Relaxed structures from a DFT study of a vacancy of Se in free-standing monolayer InSe

They can include metastable forms and reference structures, such as a clean host or a free molecule. Learned potentials proposed many of the starting structures, and made any amorphous part.

A slab (In128Se127, charge -2), relaxed in r2SCAN+rVV10:
255
Lattice="32.0571 0 0 -16.0285 27.7622 0 0 0 21" pbc="T T F"
Se -2.022 5.821 7.702
Se 2.022 5.825 7.697
Se 4.042 2.277 7.784
Se 28.019 2.278 7.791
Se 0.003 2.432 7.835
Se 6.02 5.778 7.839
Se 10.03 5.788 7.849
Se 26.037 5.777 7.841
Se 0 9.254 7.836
Se 8.043 2.299 7.852
Se 12.038 2.303 7.851
Se 16.029 2.305 7.855
Se 20.021 2.303 7.852
Se 24.016 2.299 7.854
Se 14.03 5.791 7.859
Se 18.029 5.791 7.86
Se 22.029 5.788 7.851
Se -4.025 9.253 7.859
Se 4.026 9.254 7.857
Se 8.025 9.265 7.866
Se 12.029 9.273 7.877
Se 16.029 9.275 7.88
Se 20.03 9.273 7.877
Se 24.033 9.265 7.868
Se -6.022 12.728 7.895
Se -2.009 12.718 7.874
Se 2.009 12.719 7.873
Se 6.022 12.729 7.894
Se 10.027 12.745 7.902
Se 22.031 12.745 7.904
Se 14.029 12.753 7.908
Se 18.029 12.753 7.908
Se -8.029 16.208 7.92
Se -4.014 16.188 7.903
Se 0 16.183 7.895
Se 4.014 16.188 7.902
Se 8.029 16.208 7.919
Se 12.033 16.225 7.93
Se 16.029 16.23 7.935
Se 20.025 16.225 7.931
Se -10.04 19.691 7.939
Se -6.02 19.66 7.913
Se -2.006 19.65 7.902
Se 2.007 19.65 7.902
Se 6.02 19.66 7.913
Se 10.04 19.691 7.939
Se -8.025 23.132 7.911
Se -4.01 23.12 7.897
Se 0 23.117 7.891
Se 4.011 23.12 7.897
Se 8.025 23.133 7.911
Se -10.029 26.606 7.91
Se -6.008 26.59 7.884
Se -2.001 26.589 7.875
Se 2.002 26.589 7.876
Se 6.009 26.591 7.885
Se 10.03 26.606 7.911
Se 14.036 19.707 7.954
Se 18.021 19.706 7.954
Se -12.057 23.18 7.958
Se 12.056 23.18 7.957
Se 16.028 23.196 7.966
Se -14.063 26.677 7.961
Se 14.064 26.677 7.962
In 0.001 6.865 9.026
In 5.98 3.439 9.093
In 26.078 3.44 9.097
In 10.023 3.466 9.121
In 14.027 3.469 9.127
In 18.031 3.469 9.128
In 22.036 3.466 9.123
In -3.956 6.891 9.091
In 3.957 6.892 9.088
In 8.002 6.929 9.119
In 12.018 6.944 9.133
In 16.029 6.948 9.138
In 20.04 6.944 9.134
In 24.056 6.929 9.121
In -2 10.376 9.125
In 2 10.376 9.124
In -4.01 27.759 9.142
In 0 27.757 9.141
In 4.011 27.759 9.144
In 8.003 0.001 9.155
In 24.055 0.001 9.156
In 3.988 0.054 9.202
In 28.069 0.053 9.205
In 2.065 3.538 9.162
In 30.001 3.535 9.168
In 6.005 10.395 9.152
In 10.014 10.415 9.155
In 14.025 10.427 9.161
In 18.033 10.426 9.161
In 22.044 10.414 9.156
In 26.053 10.394 9.153
In -8.013 13.884 9.181
In -4.002 13.861 9.165
In 0 13.852 9.154
In 4.003 13.861 9.164
In 8.013 13.884 9.18
In 12.022 13.904 9.187
In 16.029 13.911 9.191
In 20.035 13.904 9.188
In -6.011 17.347 9.186
In -2.003 17.333 9.173
In 2.004 17.333 9.173
In 6.011 17.347 9.186
In -10.024 17.378 9.204
In 10.025 17.378 9.204
In 14.029 17.395 9.215
In 18.029 17.395 9.215
In -8.019 20.833 9.196
In -4.01 20.812 9.178
In 0 20.807 9.171
In 4.01 20.812 9.178
In 8.02 20.833 9.196
In -12.036 20.879 9.227
In 12.036 20.879 9.226
In 16.029 20.899 9.234
In -10.027 24.317 9.199
In -6.018 24.289 9.172
In -2.005 24.282 9.16
In 2.006 24.282 9.161
In 6.019 24.289 9.172
In 10.027 24.317 9.199
In 0.001 0.21 9.298
In -14.046 24.401 9.256
In 14.046 24.4 9.257
In 0 6.738 11.824
In 8.011 0.003 11.941
In 12.024 -0.002 11.928
In 20.033 -0.002 11.929
In 24.046 0.003 11.942
In 6.039 3.442 11.878
In 26.017 3.442 11.881
In 10.046 3.466 11.903
In 14.033 3.471 11.91
In 18.025 3.471 11.911
In 22.011 3.466 11.905
In 3.922 6.785 11.877
In 28.136 6.784 11.88
In 8.001 6.929 11.901
In 12.017 6.944 11.917
In 16.029 6.948 11.921
In 20.04 6.944 11.918
In 24.057 6.928 11.903
In -1.988 10.318 11.907
In 1.989 10.318 11.906
In -5.979 10.351 11.937
In 5.979 10.351 11.936
In 10.007 10.408 11.939
In 14.023 10.422 11.944
In 18.035 10.422 11.945
In 22.05 10.408 11.941
In -3.99 13.832 11.95
In 0 13.822 11.939
In 3.991 13.832 11.949
In -2.003 24.282 11.944
In 2.003 24.281 11.945
In 0 27.759 11.925
In 3.986 0.029 12.003
In 28.071 0.027 12.005
In 0.002 0.872 12.037
In 30.125 3.048 11.988
In 1.934 3.052 11.982
In -8 13.865 11.966
In 8 13.864 11.964
In 12.018 13.898 11.972
In 16.029 13.906 11.975
In 20.04 13.898 11.972
In -6.002 17.333 11.97
In -2 17.319 11.958
In 2 17.319 11.957
In 6.002 17.333 11.97
In -10.019 17.372 11.989
In 10.019 17.371 11.988
In 14.027 17.394 11.999
In 18.03 17.395 11.999
In -8.012 20.826 11.98
In -4.005 20.806 11.963
In 0 20.801 11.956
In 4.005 20.806 11.963
In 8.012 20.825 11.98
In -12.038 20.894 12.011
In 12.038 20.893 12.011
In 16.029 20.913 12.018
In -10.02 24.308 11.982
In -6.013 24.287 11.957
In 6.012 24.287 11.958
In 10.019 24.308 11.982
In -14.071 24.482 12.045
In 14.069 24.48 12.046
Se -1.958 5.557 13.118
Se 1.96 5.558 13.117
Se 0 9.097 13.124
Se 8.076 2.324 13.187
Se 12.05 2.315 13.195
Se 16.029 2.314 13.194
Se 20.008 2.315 13.197
Se 23.981 2.323 13.189
Se 6.011 5.766 13.151
Se 10.022 5.784 13.18
Se 14.027 5.786 13.188
Se 18.03 5.786 13.189
Se 22.036 5.784 13.181
Se 26.046 5.766 13.155
Se -3.984 9.146 13.164
Se 3.985 9.146 13.163
Se 8.015 9.236 13.202
Se 24.043 9.236 13.204
Se 12.022 9.254 13.206
Se 16.029 9.257 13.21
Se 20.035 9.254 13.207
Se -1.994 12.646 13.202
Se 1.995 12.646 13.201
Se -5.998 12.679 13.218
Se 5.999 12.679 13.217
Se 10.017 12.718 13.23
Se 14.025 12.729 13.235
Se 18.032 12.729 13.235
Se 22.041 12.718 13.231
Se 0 16.145 13.221
Se -8.011 16.183 13.243
Se -3.999 16.154 13.23
Se 3.999 16.153 13.229
Se 8.011 16.183 13.242
Se -6.002 19.648 13.243
Se -2 19.638 13.231
Se 2 19.637 13.231
Se 6.002 19.647 13.243
Se -3.999 23.124 13.227
Se 0 23.121 13.221
Se 3.998 23.124 13.227
Se -9.989 26.608 13.241
Se -5.993 26.605 13.212
Se -1.997 26.601 13.205
Se 1.997 26.601 13.206
Se 5.993 26.605 13.214
Se 9.988 26.607 13.242
Se -14.122 26.802 13.236
Se 14.12 26.798 13.237
Se 4.182 2.313 13.28
Se 27.875 2.312 13.283
Se 12.023 16.206 13.258
Se 16.029 16.212 13.264
Se 20.034 16.206 13.259
Se -10.023 19.686 13.259
Se 10.022 19.685 13.259
Se 14.031 19.7 13.278
Se 18.027 19.7 13.278
Se -8 23.132 13.25
Se 8 23.132 13.25
Se -12.043 23.207 13.265
Se 12.042 23.205 13.265
Se 16.029 23.204 13.303
